Relaxed crystal structures

MgCuZn3 (P63/mmc), relaxed in r2SCAN:
{"group": "P6_3/mmc", "cell": {"a": 5.14, "c": 7.402}, "sites": [["Mg", "2b", 0, 0, 0.25], ["Cu", "2c", "1/3", "2/3", 0.25], ["Zn", "6g", 0.5, 0, 0]]}

MgCuZn3 (Fm-3m), relaxed in r2SCAN:
{"group": "Fm-3m", "cell": {"a": 12.083}, "sites": [["Mg", "24e", 0.2239, 0, 0], ["Cu", "24d", 0, 0.25, 0.25], ["Zn", "32f", 0.3741, 0.3741, 0.3741], ["Zn", "32f", 0.1617, 0.1617, 0.1617], ["Zn", "4a", 0, 0, 0], ["Zn", "4b", 0.5, 0.5, 0.5]]}

MgCuZn3 (R-3m), relaxed in r2SCAN:
{"group": "R-3m", "cell": {"a": 8.584, "c": 20.936}, "sites": [["Mg", "18h", 0.147, -0.147, 0.0703], ["Cu", "18h", -0.2258, 0.2258, 0.0566], ["Zn", "6c", 0, 0, 0.1701], ["Zn", "6c", 0, 0, 0.3733], ["Zn", "18h", 0.498, -0.498, 0.1243], ["Zn", "9d", 0.5, 0, 0.5], ["Zn", "9e", 0.5, 0, 0], ["Zn", "3a", 0, 0, 0], ["Zn", "3b", 0, 0, 0.5]]}

MgCuZn3 (P3), relaxed in r2SCAN:
{"group": "P3", "cell": {"a": 11.442, "c": 8.399}, "sites": [["Mg", "1a", 0, 0, 0.306], ["Zn", "1a", 0, 0, 0.6666], ["Mg", "3d", 0.3959, 0.1152, -0.0131], ["Mg", "3d", -0.3962, -0.1264, -0.0129], ["Mg", "3d", 0.1218, 0.4693, 0.4876], ["Mg", "3d", -0.1217, -0.4656, 0.4868], ["Cu", "1b", "1/3", "2/3", -0.0134], ["Zn", "1c", "2/3", "1/3", -0.0138], ["Zn", "1b", "1/3", "2/3", 0.2952], ["Zn", "1b", "1/3", "2/3", 0.679], ["Zn", "1c", "2/3", "1/3", 0.2992], ["Zn", "1c", "2/3", "1/3", 0.6738], ["Zn", "3d", 0.2486, 0.0703, 0.4865], ["Zn", "3d", -0.2427, -0.0659, 0.4868], ["Zn", "3d", 0.2576, 0.193, 0.214], ["Zn", "3d", -0.2714, -0.2043, 0.2329], ["Zn", "3d", 0.2505, 0.1888, 0.7627], ["Zn", "3d", -0.2691, -0.2031, 0.7418], ["Zn", "3d", 0.1147, 0.5006, 0.1443], ["Zn", "3d", -0.113, -0.4905, 0.1453], ["Zn", "3d", 0.114, 0.5009, 0.8286], ["Zn", "3d", -0.1127, -0.4891, 0.8263], ["Cu", "3d", 0.4439, 0.1196, 0.3127], ["Cu", "3d", -0.4381, -0.1184, 0.3136], ["Cu", "3d", 0.4422, 0.1202, 0.6619], ["Cu", "3d", -0.4362, -0.1184, 0.6609], ["Zn", "3d", 0.1106, -0.0251, -0.0117]]}

MgCuZn3 (P-3m1), relaxed in r2SCAN:
{"group": "P-3m1", "cell": {"a": 5.154, "c": 51.193}, "sites": [["Zn", "3e", 0.5, 0, 0], ["Mg", "2c", 0, 0, 0.0303], ["Cu", "2d", "2/3", "1/3", 0.0399], ["Mg", "2d", "1/3", "2/3", 0.0496], ["Zn", "6i", 0.8333, 0.1667, 0.0799], ["Mg", "2d", "1/3", "2/3", 0.1102], ["Cu", "2c", 0, 0, 0.1198], ["Mg", "2d", "2/3", "1/3", 0.1294], ["Zn", "6i", 0.1666, 0.8334, 0.1598], ["Mg", "2d", "2/3", "1/3", 0.19], ["Cu", "2d", "1/3", "2/3", 0.1996], ["Mg", "2c", 0, 0, 0.2091], ["Zn", "6i", 0.5005, 0.4995, 0.2394], ["Mg", "2c", 0, 0, 0.2703], ["Cu", "2d", "2/3", "1/3", 0.2799], ["Mg", "2d", "1/3", "2/3", 0.2861], ["Zn", "6i", 0.8335, 0.1665, 0.3217], ["Cu", "2d", "1/3", "2/3", 0.3339], ["Zn", "6i", 0.1651, 0.8349, 0.3711], ["Cu", "2d", "2/3", "1/3", 0.3663], ["Zn", "6i", 0.8302, 0.1698, 0.4136], ["Cu", "2d", "1/3", "2/3", 0.4144], ["Zn", "6i", 0.1656, 0.8344, 0.4569], ["Cu", "2d", "2/3", "1/3", 0.4595], ["Zn", "3f", 0.5, 0, 0.5]]}

MgCuZn3 (P3m1), relaxed in r2SCAN:
{"group": "P3m1", "cell": {"a": 5.175, "c": 50.505}, "sites": [["Zn", "3d", 0.5, 0.5, 0], ["Mg", "1a", 0, 0, 0.0307], ["Cu", "1c", "2/3", "1/3", 0.0404], ["Mg", "1b", "1/3", "2/3", 0.0502], ["Zn", "3d", 0.8334, 0.1666, 0.0808], ["Mg", "1b", "1/3", "2/3", 0.1115], ["Cu", "1a", 0, 0, 0.1213], ["Mg", "1c", "2/3", "1/3", 0.1309], ["Zn", "3d", 0.1666, 0.8334, 0.1616], ["Mg", "1c", "2/3", "1/3", 0.1922], ["Cu", "1b", "1/3", "2/3", 0.202], ["Mg", "1a", 0, 0, 0.2116], ["Zn", "3d", 0.5006, 0.4994, 0.2422], ["Mg", "1a", 0, 0, 0.2736], ["Cu", "1c", "2/3", "1/3", 0.2832], ["Mg", "1b", "1/3", "2/3", 0.2892], ["Zn", "3d", 0.8334, 0.1666, 0.3255], ["Cu", "1b", "1/3", "2/3", 0.3373], ["Zn", "3d", 0.165, 0.835, 0.3748], ["Cu", "1c", "2/3", "1/3", 0.3711], ["Zn", "3d", 0.8303, 0.1697, 0.4174], ["Cu", "1b", "1/3", "2/3", 0.4183], ["Zn", "3d", 0.1665, 0.8335, 0.4609], ["Cu", "1c", "2/3", "1/3", 0.4618], ["Zn", "3d", 0.5002, 0.4998, 0.5047], ["Cu", "1a", 0, 0, 0.5047], ["Zn", "3d", 0.8333, 0.1667, 0.5486], ["Cu", "1b", "1/3", "2/3", 0.5473], ["Zn", "3d", 0.1686, 0.8314, 0.5919], ["Cu", "1c", "2/3", "1/3", 0.5919], ["Zn", "3d", 0.8301, 0.1699, 0.6355], ["Cu", "1b", "1/3", "2/3", 0.6354], ["Zn", "3d", 0.1666, 0.8334, 0.6782], ["Mg", "1c", "2/3", "1/3", 0.7058], ["Cu", "1b", "1/3", "2/3", 0.7177], ["Mg", "1a", 0, 0, 0.7269], ["Zn", "3d", 0.5006, 0.4994, 0.7575], ["Mg", "1a", 0, 0, 0.7884], ["Cu", "1c", "2/3", "1/3", 0.7979], ["Mg", "1b", "1/3", "2/3", 0.8078], ["Zn", "3d", 0.8333, 0.1667, 0.8384], ["Mg", "1b", "1/3", "2/3", 0.869], ["Cu", "1a", 0, 0, 0.8788], ["Mg", "1c", "2/3", "1/3", 0.8885], ["Zn", "3d", 0.1667, 0.8333, 0.9192], ["Mg", "1c", "2/3", "1/3", 0.9498], ["Cu", "1b", "1/3", "2/3", 0.9596], ["Mg", "1a", 0, 0, 0.9694]]}

MgCuZn3 (R3m), relaxed in r2SCAN:
{"group": "R3m", "cell": {"a": 5.017, "c": 60.356}, "sites": [["Zn", "9b", 0.5005, 0.4995, 0], ["Zn", "9b", 0.5016, 0.4984, 0.1997], ["Zn", "9b", 0.4997, 0.5003, 0.4014], ["Zn", "9b", 0.5004, 0.4996, 0.5999], ["Zn", "9b", 0.5003, 0.4997, 0.8012], ["Cu", "3a", 0, 0, 0.1012], ["Cu", "3a", 0, 0, 0.2999], ["Cu", "3a", 0, 0, 0.5005], ["Cu", "3a", 0, 0, 0.7008], ["Cu", "3a", 0, 0, 0.8999], ["Mg", "3a", 0, 0, 0.1747], ["Mg", "3a", 0, 0, 0.3762], ["Mg", "3a", 0, 0, 0.5747], ["Mg", "3a", 0, 0, 0.7767], ["Mg", "3a", 0, 0, 0.9745], ["Mg", "3a", 0, 0, 0.0257], ["Zn", "3a", 0, 0, 0.2254], ["Zn", "3a", 0, 0, 0.4273], ["Zn", "3a", 0, 0, 0.6251], ["Cu", "3a", 0, 0, 0.8258]]}

MgCuZn3 (Cm), relaxed in r2SCAN:
{"group": "Cm", "cell": {"a": 8.663, "b": 5.004, "c": 20.422, "beta": 98.04}, "sites": [["Zn", "2a", 0, 0.5, 0], ["Zn", "4b", 0.2493, 0.2507, -0.0002], ["Cu", "2a", 0.1986, 0.5, 0.6015], ["Zn", "4b", 0.4475, 0.2504, 0.6015], ["Zn", "2a", 0.3999, 0.5, 0.2036], ["Zn", "4b", 0.6501, 0.2499, 0.2037], ["Zn", "2a", 0.6027, 0.5, 0.7988], ["Zn", "4b", 0.8529, 0.2515, 0.8001], ["Zn", "2a", 0.7979, 0.5, 0.4043], ["Zn", "4b", 0.0466, 0.2498, 0.4031], ["Cu", "2a", 0.0995, 0, 0.3037], ["Cu", "2a", 0.2995, 0, 0.8996], ["Cu", "2a", 0.5003, 0, 0.5024], ["Cu", "2a", 0.6998, 0, 0.102], ["Cu", "2a", 0.8987, 0, 0.7004], ["Mg", "2a", 0.1724, 0, 0.5287], ["Mg", "2a", 0.3752, 0, 0.1281], ["Mg", "2a", 0.5797, 0, 0.7227], ["Mg", "2a", 0.7729, 0, 0.3275], ["Mg", "2a", 0.9751, 0, 0.9234], ["Mg", "2a", 0.0248, 0, 0.0769], ["Zn", "2a", 0.2272, 0, 0.6751], ["Zn", "2a", 0.4245, 0, 0.2811], ["Zn", "2a", 0.6264, 0, 0.8751], ["Zn", "2a", 0.8182, 0, 0.4812]]}

MgCuZn3 (P1), relaxed in r2SCAN:
{"group": "P1", "cell": {"a": 8.605, "b": 8.648, "c": 7.048, "alpha": 66.11, "beta": 66.13, "gamma": 80.58}, "sites": [["Mg", "1a", 0, 0, 0], ["Zn", "1a", 0.3996, 0.7968, 0.4013], ["Zn", "1a", 0.8001, 0.5922, 0.8114], ["Zn", "1a", 0.194, 0.4016, 0.2006], ["Zn", "1a", 0.6053, 0.2039, 0.5897], ["Mg", "1a", 0.3075, 0.1013, 0.051], ["Mg", "1a", 0.7003, 0.8969, 0.4591], ["Mg", "1a", 0.1016, 0.6927, 0.8542], ["Mg", "1a", 0.5078, 0.4982, 0.2504], ["Mg", "1a", 0.9026, 0.3063, 0.6401], ["Cu", "1a", 0.751, 0.2508, 0.1244], ["Cu", "1a", 0.1524, 0.0479, 0.5265], ["Cu", "1a", 0.5521, 0.8482, 0.9265], ["Cu", "1a", 0.9528, 0.6483, 0.327], ["Cu", "1a", 0.3522, 0.45, 0.7256], ["Cu", "1a", 0.8514, 0.4492, 0.2257], ["Zn", "1a", 0.2516, 0.2498, 0.6267], ["Zn", "1a", 0.6516, 0.0462, 0.0294], ["Zn", "1a", 0.0519, 0.8506, 0.4241], ["Zn", "1a", 0.455, 0.6478, 0.824], ["Zn", "1a", 0.95, 0.1542, 0.3267], ["Zn", "1a", 0.3528, 0.9491, 0.725], ["Zn", "1a", 0.7532, 0.7444, 0.1249], ["Zn", "1a", 0.1537, 0.5508, 0.5244], ["Zn", "1a", 0.5515, 0.3479, 0.9248], ["Zn", "1a", 0.049, 0.3529, 0.9281], ["Zn", "1a", 0.451, 0.1508, 0.3267], ["Zn", "1a", 0.851, 0.9494, 0.7263], ["Zn", "1a", 0.2532, 0.7476, 0.1254], ["Zn", "1a", 0.6543, 0.5454, 0.5241]]}

MgCuZn3 (Cm), relaxed in r2SCAN:
{"group": "Cm", "cell": {"a": 8.935, "b": 5.165, "c": 47.75, "beta": 90}, "sites": [["Zn", "2a", 0, 0.5, 0], ["Zn", "4b", 0.25, 0.25, 0], ["Mg", "2a", 0, 0, 0.0324], ["Cu", "2a", 0.6666, 0, 0.0428], ["Mg", "2a", 0.3334, 0, 0.0532], ["Zn", "2a", 0.3333, 0.5, 0.0856], ["Zn", "4b", 0.5833, 0.25, 0.0856], ["Mg", "2a", 0.3333, 0, 0.118], ["Cu", "2a", 0, 0, 0.1284], ["Mg", "2a", 0.6667, 0, 0.1387], ["Zn", "2a", 0.6666, 0.5, 0.1712], ["Zn", "4b", 0.9166, 0.25, 0.1712], ["Mg", "2a", 0.6666, 0, 0.2034], ["Cu", "2a", 0.3334, 0, 0.2141], ["Mg", "2a", 0, 0, 0.2242], ["Zn", "2a", -0.0008, 0.5, 0.2567], ["Zn", "4b", 0.2505, 0.2486, 0.2567], ["Mg", "2a", 0.0003, 0, 0.289], ["Cu", "2a", 0.6663, 0, 0.2982], ["Zn", "2a", 0.334, 0, 0.3083], ["Zn", "2a", 0.3337, 0.5, 0.3394], ["Zn", "4b", 0.5836, 0.2504, 0.3395], ["Cu", "2a", 0.6668, 0, 0.3843], ["Zn", "2a", 0.6696, 0.5, 0.3856], ["Zn", "4b", 0.9152, 0.2546, 0.3855], ["Cu", "2a", 0.3338, 0, 0.4317], ["Zn", "2a", 0.3314, 0.5, 0.4317], ["Zn", "4b", 0.5843, 0.2465, 0.4317], ["Cu", "2a", 0.6672, 0, 0.4781], ["Zn", "2a", 0.6689, 0.5, 0.477], ["Zn", "4b", 0.9156, 0.2501, 0.4778], ["Cu", "2a", 0.3352, 0, 0.5219], ["Cu", "2a", 0.3359, 0.5, 0.5229], ["Zn", "4b", 0.5882, 0.2467, 0.5229], ["Cu", "2a", 0.6667, 0, 0.5684], ["Zn", "2a", 0.6689, 0.5, 0.5681], ["Zn", "4b", 0.9147, 0.251, 0.5672], ["Cu", "2a", 0.3334, 0, 0.6139], ["Zn", "2a", 0.3302, 0.5, 0.6139], ["Zn", "4b", 0.5843, 0.2454, 0.6138], ["Zn", "2a", 0.6666, 0.5, 0.6591], ["Zn", "4b", 0.9165, 0.2501, 0.6592], ["Mg", "2a", 0.6665, 0, 0.6885], ["Cu", "2a", 0.3333, 0, 0.7011], ["Mg", "2a", 0.0001, 0, 0.7108], ["Zn", "2a", 0.0006, 0.5, 0.7432], ["Zn", "4b", 0.2497, 0.2508, 0.7432], ["Mg", "2a", 0, 0, 0.7759], ["Cu", "2a", 0.6667, 0, 0.786], ["Mg", "2a", 0.3334, 0, 0.7964], ["Zn", "2a", 0.3334, 0.5, 0.8288], ["Zn", "4b", 0.5834, 0.25, 0.8289], ["Mg", "2a", 0.3333, 0, 0.8613], ["Cu", "2a", 0, 0, 0.8716], ["Mg", "2a", 0.6668, 0, 0.882], ["Zn", "2a", 0.6667, 0.5, 0.9144], ["Zn", "4b", 0.9167, 0.2501, 0.9144], ["Mg", "2a", 0.6666, 0, 0.9468], ["Cu", "2a", 0.3334, 0, 0.9572], ["Mg", "2a", 0, 0, 0.9676]]}

MgCuZn3 (P1), relaxed in PBEsol:
{"group": "P1", "cell": {"a": 8.57, "b": 8.62, "c": 7.022, "alpha": 66.14, "beta": 66.16, "gamma": 80.62}, "sites": [["Mg", "1a", 0, 0, 0], ["Zn", "1a", 0.3996, 0.7967, 0.4014], ["Zn", "1a", 0.8002, 0.5919, 0.8116], ["Zn", "1a", 0.194, 0.4017, 0.2006], ["Zn", "1a", 0.6056, 0.2038, 0.5893], ["Mg", "1a", 0.3077, 0.1013, 0.051], ["Mg", "1a", 0.7004, 0.8965, 0.4592], ["Mg", "1a", 0.1018, 0.6926, 0.8543], ["Mg", "1a", 0.5079, 0.498, 0.2505], ["Mg", "1a", 0.9027, 0.3064, 0.64], ["Cu", "1a", 0.7511, 0.2506, 0.1245], ["Cu", "1a", 0.1525, 0.0477, 0.5268], ["Cu", "1a", 0.5521, 0.8481, 0.9266], ["Cu", "1a", 0.953, 0.6482, 0.327], ["Cu", "1a", 0.3523, 0.4499, 0.7257], ["Cu", "1a", 0.8516, 0.4491, 0.2259], ["Zn", "1a", 0.2516, 0.2498, 0.6268], ["Zn", "1a", 0.6516, 0.0459, 0.0297], ["Zn", "1a", 0.0519, 0.8505, 0.4242], ["Zn", "1a", 0.4552, 0.6477, 0.8241], ["Zn", "1a", 0.9502, 0.1542, 0.3268], ["Zn", "1a", 0.3531, 0.949, 0.725], ["Zn", "1a", 0.7533, 0.7442, 0.1248], ["Zn", "1a", 0.1538, 0.5507, 0.5244], ["Zn", "1a", 0.5516, 0.3477, 0.9248], ["Zn", "1a", 0.0491, 0.353, 0.9281], ["Zn", "1a", 0.451, 0.1508, 0.3269], ["Zn", "1a", 0.851, 0.9494, 0.7263], ["Zn", "1a", 0.2533, 0.7476, 0.1255], ["Zn", "1a", 0.6543, 0.5453, 0.5242]]}

MgCuZn3 (P31), relaxed in r2SCAN:
{"group": "P3_1", "cell": {"a": 4.957, "c": 30.932}, "sites": [["Mg", "3a", 0.0939, 0.2136, 0], ["Mg", "3a", 0.0973, 0.219, 0.8971], ["Mg", "3a", 0.4388, 0.2103, 0.1017], ["Cu", "3a", 0.262, 0.0563, 0.8164], ["Cu", "3a", 0.2969, 0.2265, 0.484], ["Cu", "3a", 0.5895, 0.2151, 0.9508], ["Zn", "3a", 0.0818, 0.5271, 0.2155], ["Zn", "3a", 0.0906, 0.7078, 0.9473], ["Zn", "3a", 0.101, 0.2149, 0.748], ["Zn", "3a", 0.095, 0.5332, 0.0812], ["Zn", "3a", 0.1088, 0.5438, 0.3534], ["Zn", "3a", 0.1162, 0.4019, 0.6137], ["Zn", "3a", 0.2746, 0.5593, 0.818], ["Zn", "3a", 0.4407, 0.2098, 0.1967], ["Zn", "3a", 0.4651, 0.2185, 0.3521]]}

Mg4Cu3Zn11 (C2/m), relaxed in r2SCAN:
{"group": "C2/m", "cell": {"a": 5.003, "b": 8.553, "c": 12.965, "beta": 105.27}, "sites": [["Cu", "2b", 0, 0.5, 0], ["Zn", "4e", 0.25, 0.25, 0], ["Zn", "2d", 0, 0.5, 0.5], ["Cu", "4f", 0.25, 0.25, 0.5], ["Mg", "4i", 0.0877, 0, 0.1298], ["Mg", "4i", 0.9156, 0, 0.3766], ["Zn", "8j", 0.1176, 0.3419, 0.1744], ["Zn", "8j", 0.8835, 0.3315, 0.3292]]}

Mg4Cu3Zn11 (P-1), relaxed in r2SCAN:
{"group": "P-1", "cell": {"a": 5.005, "b": 4.951, "c": 12.972, "alpha": 97.93, "beta": 105.79, "gamma": 59.76}, "sites": [["Cu", "1d", 0.5, 0, 0], ["Zn", "1c", 0, 0.5, 0], ["Zn", "1e", 0.5, 0.5, 0], ["Cu", "1f", 0.5, 0, 0.5], ["Cu", "1g", 0, 0.5, 0.5], ["Zn", "1h", 0.5, 0.5, 0.5], ["Mg", "2i", 0.088, 0.0001, 0.1283], ["Mg", "2i", 0.9146, -0.0001, 0.3767], ["Zn", "2i", 0.7804, 0.6831, 0.1745], ["Zn", "2i", 0.4601, 0.3189, 0.1761], ["Zn", "2i", 0.5491, 0.6776, 0.3287], ["Zn", "2i", 0.2115, 0.3225, 0.3286]]}
